Relaxed structures from a DFT study of Si at the (10-13)[1-210] symmetric tilt grain boundary in hcp Ru

They can include metastable forms and reference structures, such as a clean host or a free molecule. Learned potentials proposed many of the starting structures, and made any amorphous part.

A bicrystal and its third vector (Ru131Si), relaxed in r2SCAN:
132
Lattice="8.1123 0 -0.0001 4.0562 8.2173 -0.0043 -0.0002 -0.014 26.9356" pbc="T T T"
Ru 2.028 3.549 -0.002
Ru 4.731 3.549 -0.002
Ru 7.436 3.55 -0.003
Ru 4.733 7.321 0
Ru 7.436 7.321 0
Ru 10.139 7.321 0
Ru 2.029 1.071 1.258
Ru 4.731 1.071 1.258
Ru 7.436 1.072 1.257
Ru 3.38 5.483 1.335
Ru 6.085 5.486 1.334
Ru 8.787 5.486 1.334
Ru 3.38 3.083 2.325
Ru 6.083 3.081 2.326
Ru 8.789 3.081 2.326
Ru 4.732 7.541 2.617
Ru 7.436 7.541 2.62
Ru 10.14 7.541 2.617
Ru 4.73 5.1 3.574
Ru 7.436 5.1 3.576
Ru 10.142 5.1 3.574
Ru 2.028 1.346 3.841
Ru 4.732 1.346 3.841
Ru 7.436 1.346 3.844
Ru 6.082 7.102 4.818
Ru 8.79 7.102 4.818
Ru 11.492 7.102 4.82
Ru 3.38 3.328 5.018
Ru 6.085 3.339 5
Ru 8.787 3.339 5
Ru 0.676 0.888 6.04
Ru 3.38 0.89 6.042
Ru 6.084 0.888 6.04
Ru 4.733 5.332 6.228
Ru 7.436 5.33 6.232
Ru 10.139 5.331 6.228
Ru 2.028 2.894 7.246
Ru 4.732 2.894 7.246
Ru 7.436 2.891 7.245
Ru 6.081 7.327 7.438
Ru 8.791 7.327 7.438
Ru 11.492 7.321 7.453
Ru 3.38 4.876 8.48
Ru 6.086 4.886 8.477
Ru 8.786 4.886 8.477
Ru 0.678 1.114 8.654
Ru 3.38 1.119 8.676
Ru 6.082 1.115 8.653
Ru 4.735 6.876 9.637
Ru 10.137 6.876 9.637
Ru 7.436 6.896 9.659
Ru 2.022 3.128 9.892
Ru 4.738 3.128 9.892
Ru 7.436 3.123 9.905
Ru 7.436 0.684 10.847
Ru 2.031 0.672 10.853
Ru 4.729 0.673 10.853
Ru 3.38 5.122 11.158
Ru 6.07 5.129 11.154
Ru 8.803 5.129 11.154
Ru 3.38 2.702 12.138
Ru 6.087 2.721 12.137
Ru 8.785 2.721 12.137
Ru 4.692 7.13 12.214
Si 7.436 7.058 12.197
Ru 10.18 7.131 12.214
Ru 2.014 0.888 13.475
Ru 4.745 0.888 13.475
Ru 7.436 0.883 13.461
Ru 4.725 4.65 13.474
Ru 10.147 4.65 13.474
Ru 7.436 4.651 13.49
Ru 4.725 7.115 14.722
Ru 7.436 7.114 14.65
Ru 10.147 7.114 14.722
Ru 3.38 2.704 14.798
Ru 6.078 2.698 14.788
Ru 8.794 2.698 14.788
Ru 3.38 5.105 15.795
Ru 6.083 5.107 15.782
Ru 8.789 5.107 15.782
Ru 2.028 0.645 16.071
Ru 4.731 0.645 16.07
Ru 7.436 0.654 16.081
Ru 2.028 3.091 17.042
Ru 4.731 3.091 17.042
Ru 7.436 3.091 17.032
Ru 4.734 6.852 17.304
Ru 7.436 6.855 17.272
Ru 10.137 6.852 17.304
Ru 0.678 1.09 18.277
Ru 3.38 1.093 18.274
Ru 6.081 1.09 18.277
Ru 3.38 4.855 18.467
Ru 6.087 4.853 18.457
Ru 8.784 4.853 18.457
Ru 6.089 7.296 19.486
Ru 8.783 7.296 19.486
Ru 11.492 7.295 19.49
Ru 2.026 2.863 19.688
Ru 4.733 2.863 19.688
Ru 7.436 2.864 19.692
Ru 4.733 5.303 20.708
Ru 7.436 5.301 20.704
Ru 10.139 5.303 20.708
Ru 0.675 0.864 20.901
Ru 3.38 0.866 20.902
Ru 6.084 0.864 20.901
Ru 3.38 3.31 21.933
Ru 6.084 3.309 21.935
Ru 8.787 3.309 21.935
Ru 6.083 7.074 22.113
Ru 8.788 7.074 22.113
Ru 11.492 7.074 22.116
Ru 2.028 1.315 23.094
Ru 4.731 1.315 23.094
Ru 7.436 1.316 23.094
Ru 4.733 5.071 23.359
Ru 7.436 5.071 23.361
Ru 10.139 5.071 23.359
Ru 4.732 7.514 24.317
Ru 7.436 7.513 24.315
Ru 10.139 7.514 24.317
Ru 3.379 3.053 24.611
Ru 6.084 3.054 24.612
Ru 8.787 3.054 24.612
Ru 3.379 5.456 25.604
Ru 6.083 5.457 25.604
Ru 8.789 5.457 25.604
Ru 2.029 1.042 25.679
Ru 4.73 1.042 25.679
Ru 7.436 1.042 25.679
